Relaxed surfaces of Sc5SeS4 (R-3m)

Miller indices refer to the conventional cell with roughly a = 3.7 Å, c = 45.6 Å. A slab's termination, or an adsorbate's site, needn't be the most stable one. Unless it was free, the lattice is the bulk crystal's, which may come from another functional.

A (1 0 -1 13) slab (40 S, 50 Sc and 10 Se atoms), relaxed in r2SCAN+rVV10:
100
Lattice="7.4102 0 0 -1.8525 20.567 0 0 0 26.7217" pbc="T T F"
Se 0.001 16.428 7.185
S 3.705 12.884 7.761
S 0 12.836 7.886
Sc 1.8 14.637 7.882
Sc 5.612 14.637 7.882
S 0 9.309 8.326
S 3.705 9.285 8.288
Sc 1.877 11.117 8.421
Sc 5.533 11.117 8.42
S 0 5.747 8.837
S 3.706 5.74 8.834
Sc 1.855 7.599 8.927
Sc 5.555 7.598 8.927
S 0.005 2.126 9.09
S 3.7 2.127 9.102
Sc 1.85 3.945 9.363
Sc 5.561 3.941 9.366
Se 1.874 18.957 9.525
Se 5.536 18.955 9.526
Sc 1.849 0.398 9.62
Sc 5.561 0.427 9.63
Sc 0.001 16.949 9.85
Sc 3.705 16.944 10.014
S 1.845 15.165 10.288
S 5.566 15.164 10.288
Sc 3.704 13.335 10.433
Sc 0.001 13.348 10.495
Sc 3.704 9.688 10.95
S 1.853 11.528 10.853
S 5.557 11.527 10.852
Sc 0.001 9.69 10.972
S 1.853 7.901 11.379
S 5.557 7.903 11.379
Sc -0.001 6.07 11.522
Sc 3.706 6.065 11.517
Sc -0.004 2.506 11.697
Sc 3.708 2.513 11.711
S 1.851 4.294 11.835
S 5.559 4.297 11.837
Se 1.853 0.556 12.218
Se 5.558 0.553 12.23
Sc 1.848 19.109 12.324
Sc 5.563 19.108 12.324
S 0 17.35 12.525
S 3.705 17.348 12.551
Sc 1.848 15.544 12.794
Sc 5.56 15.547 12.794
S -0.001 13.714 13.118
S 3.705 13.713 13.087
Sc 1.853 11.89 13.361
Sc 5.558 11.89 13.361
S 0 10.067 13.635
S 3.706 10.066 13.604
Sc 1.857 8.237 13.928
Sc 5.555 8.234 13.928
S 0.001 6.432 14.17
S 3.705 6.43 14.197
Sc 1.857 4.671 14.398
Sc 5.552 4.672 14.398
Se 0 2.66 14.492
Se 3.704 2.657 14.504
S 1.854 19.487 14.887
S 5.556 19.483 14.884
Sc 1.849 0.701 15.011
Sc 5.562 0.707 15.025
Sc -0.001 17.715 15.205
Sc 3.706 17.71 15.199
S 1.852 15.879 15.342
S 5.559 15.877 15.343
Sc 3.704 14.091 15.75
Sc 0.001 14.092 15.772
S 1.852 12.253 15.869
S 5.558 12.253 15.869
Sc 3.704 10.432 16.227
Sc 0.001 10.445 16.289
S 1.86 8.615 16.433
S 5.55 8.616 16.434
Sc 0 6.836 16.707
Sc 3.704 6.831 16.871
Sc -0.003 2.786 17.091
Sc 3.708 2.815 17.102
Se 1.831 4.823 17.196
Se 5.579 4.826 17.195
Sc 1.855 19.835 17.359
Sc 5.555 19.839 17.356
S 1.857 1.086 17.619
S 5.553 1.087 17.632
Sc 1.85 16.181 17.795
Sc 5.56 16.182 17.794
S -0.001 18.04 17.888
S 3.705 18.034 17.884
Sc 1.828 12.663 18.301
Sc 5.582 12.663 18.302
S 0 14.495 18.434
S 3.705 14.472 18.396
Sc 1.905 9.144 18.839
Sc 5.504 9.143 18.84
S 3.705 10.944 18.835
S 0 10.896 18.961
Se 3.704 7.352 19.537

A (1 0 -1 13) slab (20 S, 25 Sc and 5 Se atoms), relaxed in r2SCAN+rVV10 with the first 18 atoms held:
50
Lattice="3.7051 0 0 -1.8525 20.567 0 0 0 26.3498" pbc="T T F"
Sc 1.853 17.95 11.08
S 0 16.159 11.272
Sc 1.853 14.399 11.435
Se 0 12.412 11.807
Sc 1.853 10.425 12.179
S 0 8.665 12.341
Sc 1.853 6.874 12.533
S 0 5.032 12.772
Sc 1.853 3.213 12.989
S 0 1.394 13.206
Sc 0 20.119 13.444
S 1.853 18.328 13.636
Sc 0 16.569 13.799
Se 1.853 14.581 14.171
Sc 0 12.594 14.543
S 1.853 10.834 14.706
Sc 0 9.043 14.898
S 1.853 7.201 15.136
S 0 4.271 7.472
Sc 1.853 6.013 7.652
S 0 0.669 7.89
Sc 1.853 2.502 8.032
S 1.853 17.638 8.352
Sc 0 19.509 8.462
S 1.853 13.988 8.756
Sc 0 15.813 8.865
Se 1.853 10.239 9.257
Sc 0 12.266 9.25
Sc 0 8.272 9.742
S 1.853 6.506 10.048
Sc 0 4.688 10.131
Sc 0 1.051 10.547
S 1.853 2.87 10.476
S 0 19.802 10.905
S 1.852 3.578 15.503
Sc 0 5.388 15.454
Sc 0 1.794 15.847
S 0 20.509 15.979
Sc 1.852 18.706 16.345
Se 0 16.717 16.639
Sc 1.853 14.728 16.728
Sc 1.853 11.186 17.113
S 0 13.006 17.221
Sc 1.853 7.506 17.568
S 0 9.377 17.634
Sc 1.852 3.972 17.939
S 0 5.786 18.111
Sc 1.852 0.351 18.436
S 0 2.219 18.5
Se 1.852 19.156 18.97

A (10-17) slab (16 S, 20 Sc and 4 Se atoms), relaxed in r2SCAN+rVV10 with the first 16 atoms held:
40
Lattice="3.7051 0 0 -1.8525 16.9034 0 0 0 26.0903" pbc="T T F"
Sc 0 12.64 10.913
S 1.853 14.447 11.214
Sc 0 16.282 11.5
S 0 1.152 11.817
Sc 1.853 2.887 12.153
Se 0 4.899 12.352
Sc 1.853 6.911 12.551
S 0 8.646 12.887
Sc 1.853 10.419 13.204
S 0 12.254 13.49
Sc 1.853 14.061 13.79
S 0 15.868 14.09
Sc 0 0.8 14.377
S 1.853 2.573 14.694
Sc 0 4.308 15.03
Se 1.853 6.32 15.229
S 0 9.502 7.631
Sc 1.853 7.739 7.708
S 0 13.068 8.216
Sc 1.853 11.24 8.256
Sc 1.853 14.796 8.805
S 0 16.641 8.791
Se 1.853 3.428 9.289
Sc 0 1.439 9.384
Sc 0 5.446 9.626
S 1.853 7.193 10.085
Sc 0 8.992 10.27
S 1.853 10.822 10.685
Sc 0 8.285 15.563
S 1.853 10.062 15.746
Sc 0 11.847 16.174
S 1.853 13.707 16.42
Sc 0 15.509 16.508
S 0 0.357 17.096
Sc 1.853 2.247 17.11
S 0 3.956 17.715
Sc 1.853 5.746 17.728
Sc 1.853 9.722 18.211
Se 0 7.654 18.361
S 0 11.313 18.656

A (10-14) slab (16 S, 20 Sc and 4 Se atoms), relaxed in r2SCAN+rVV10:
40
Lattice="3.7051 0 0 0 15.7472 0 0 0 29.2137" pbc="T T F"
Sc 0 9.3 7.752
S 1.853 10.918 8
Sc 0 12.377 8.998
S 1.853 14.194 9.337
Se 0 7.879 9.831
Sc 0 0.015 10.252
S 1.853 1.811 10.471
Sc 1.853 9.82 10.456
S 0 11.478 11.29
Sc 0 3.384 11.39
S 1.853 5.149 11.716
Sc 1.853 13.215 11.88
Sc 0 6.83 12.305
S 0 14.885 12.557
Sc 1.853 0.903 12.988
Se 1.853 8.732 13.019
Sc 0 10.657 13.64
S 0 2.579 13.742
Sc 1.853 4.348 14.237
S 1.853 12.293 14.379
S 0 6.069 14.834
Sc 0 14.015 14.977
S 1.853 0.036 15.472
Sc 1.853 7.706 15.574
Sc 0 1.713 16.226
Se 0 9.631 16.194
S 1.853 3.477 16.657
Sc 1.853 11.532 16.909
Sc 0 5.147 17.333
S 0 13.214 17.498
Sc 1.853 14.978 17.823
S 1.853 6.884 17.924
S 0 0.804 18.743
Sc 0 8.543 18.758
Sc 1.853 2.601 18.962
Se 1.853 10.483 19.383
S 0 4.168 19.876
Sc 1.853 5.986 20.215
S 0 7.445 21.214
Sc 1.853 9.062 21.462
